Relaxed structures: GaP/GaP0.875Sb0.125 on GaP(110)

Each layer is strained to the substrate's lattice, and an alloy is one quasirandom cell.

Bulk GaP0.875Sb0.125, strained in its (110) plane (16 Ga, 14 P and 2 Sb atoms), relaxed in r2SCAN+rVV10:
32
Lattice="7.6863 0 0 0 10.87 0 0 0 7.8739" pbc="T T T"
Ga 0.012 0.01 0.993
P 1.901 4.102 1.005
P 5.786 4.102 1.003
Ga 0.021 5.445 1.003
Ga 3.822 5.414 0.986
P 1.9 9.464 1.008
P 5.793 9.464 1.016
Ga 3.843 10.761 1.109
Ga 5.786 8.016 2.833
P 0.022 1.385 2.934
P 3.821 1.391 2.913
Ga 1.914 2.761 2.928
P 0.024 6.743 2.932
P 3.82 6.748 2.933
Ga 1.897 8.127 2.948
Ga 5.774 2.731 2.951
Ga 3.698 0.012 4.768
Ga 0.118 0.129 4.925
P 1.904 4.105 4.9
P 5.788 4.103 4.899
Ga 3.846 5.444 4.923
Ga 0.001 5.473 4.902
P 1.881 9.467 4.898
Sb 5.78 9.469 4.909
P 0.031 1.393 6.916
Sb 3.833 1.368 6.904
Ga 5.894 2.839 6.886
Ga 1.81 2.873 6.908
P 3.819 6.749 6.914
P 0.019 6.753 6.912
Ga 1.92 8.158 6.896
Ga 5.759 8.052 7.025

A superlattice of the two layers (64 Ga, 60 P and 4 Sb atoms), relaxed in r2SCAN:
128
Lattice="7.6863 0 0 0 10.87 0 0 0 31.1203" pbc="T T T"
Ga 0.007 0.008 0.928
P 1.898 4.117 1.011
P 5.79 4.113 0.952
Ga 3.834 5.432 0.956
Ga 0.01 5.478 1.001
P 1.897 9.462 0.958
P 5.797 9.462 1.025
Ga 3.844 10.749 1.1
P 3.848 1.341 2.93
P 7.683 1.342 2.873
Ga 1.919 2.694 2.889
Ga 5.769 2.712 2.863
P 3.848 6.793 2.887
P 7.684 6.79 2.941
Ga 1.911 8.134 2.904
Ga 5.778 8.143 2.954
P 1.927 4.053 4.818
P 5.761 4.055 4.807
Ga 0.002 5.404 4.834
Ga 3.843 5.423 4.808
P 1.925 9.51 4.819
Ga 0 10.865 4.815
Ga 3.844 0.004 4.858
P 5.762 9.514 4.852
P 0.001 1.352 6.742
Ga 5.764 2.71 6.744
P 0.001 6.779 6.747
P 3.843 6.781 6.738
Ga 1.92 8.143 6.741
P 3.842 1.355 6.772
Ga 1.922 2.71 6.75
Ga 5.766 8.14 6.756
P 1.92 4.07 8.669
P 5.765 4.069 8.669
Ga 0.001 5.427 8.672
Ga 3.842 5.427 8.667
P 1.92 9.499 8.67
P 5.765 9.501 8.671
Ga 0 10.863 8.669
Ga 3.843 10.859 8.681
P 0 1.352 10.596
P 3.841 1.354 10.593
Ga 1.921 2.713 10.592
Ga 5.764 2.713 10.597
P 0 6.782 10.594
P 3.842 6.783 10.594
Ga 1.92 8.143 10.596
Ga 5.765 8.139 10.584
P 1.92 4.068 12.516
P 5.764 4.07 12.527
Ga 0 5.43 12.52
Ga 3.841 5.43 12.525
P 1.92 9.501 12.521
P 5.764 9.504 12.49
Ga 3.843 10.858 12.503
Ga 7.685 10.861 12.521
P 3.846 1.344 14.416
Ga 1.922 2.69 14.424
P 7.681 6.793 14.438
Ga 5.763 8.159 14.409
P 7.682 1.342 14.453
Ga 5.762 2.707 14.451
P 3.845 6.793 14.451
Ga 1.92 8.15 14.453
Ga 3.839 0.01 16.345
P 1.923 4.06 16.329
Ga 0.009 5.397 16.334
P 5.761 9.514 16.325
Ga 0.003 0.004 16.398
P 5.759 4.062 16.382
Ga 3.829 5.415 16.366
P 1.923 9.513 16.384
Ga 5.775 8.024 18.13
P 3.817 1.41 18.237
P 0.024 6.742 18.245
P 0.025 1.401 18.317
Ga 5.771 2.737 18.341
Ga 1.915 2.784 18.295
P 3.816 6.751 18.3
Ga 1.904 8.141 18.299
Ga 3.7 0.001 20.076
Ga 7.685 5.501 20.245
Sb 5.787 9.462 20.229
Ga 0.119 0.134 20.29
P 1.899 4.129 20.258
P 5.791 4.123 20.268
Ga 3.847 5.458 20.29
P 1.878 9.467 20.254
Sb 3.834 1.365 22.221
Ga 5.892 2.846 22.242
P 0.03 1.402 22.274
Ga 1.814 2.878 22.257
P 0.019 6.769 22.261
P 3.82 6.763 22.274
Ga 1.922 8.168 22.252
Ga 5.759 8.067 22.369
Ga 0.011 0.019 24.218
P 1.903 4.109 24.229
P 5.784 4.11 24.227
Ga 3.823 5.424 24.213
Ga 0.02 5.453 24.221
P 1.901 9.478 24.231
P 5.791 9.478 24.24
Ga 3.842 10.777 24.322
P 3.823 1.397 26.137
Ga 5.786 8.034 26.066
P 0.022 1.393 26.154
Ga 5.775 2.739 26.169
Ga 1.914 2.767 26.153
P 0.023 6.755 26.151
P 3.822 6.762 26.154
Ga 1.898 8.138 26.167
Ga 3.699 0.023 28.002
Ga 0.12 0.139 28.14
P 1.905 4.115 28.121
P 5.787 4.112 28.109
Ga 0.001 5.48 28.119
Ga 3.847 5.451 28.134
P 1.883 9.477 28.113
Sb 5.782 9.476 28.16
P 0.038 1.41 30.121
Sb 3.828 1.381 30.148
Ga 5.894 2.847 30.09
Ga 1.811 2.902 30.143
P 3.818 6.749 30.124
P 0.025 6.754 30.134
Ga 1.923 8.16 30.102
Ga 5.761 8.043 30.279
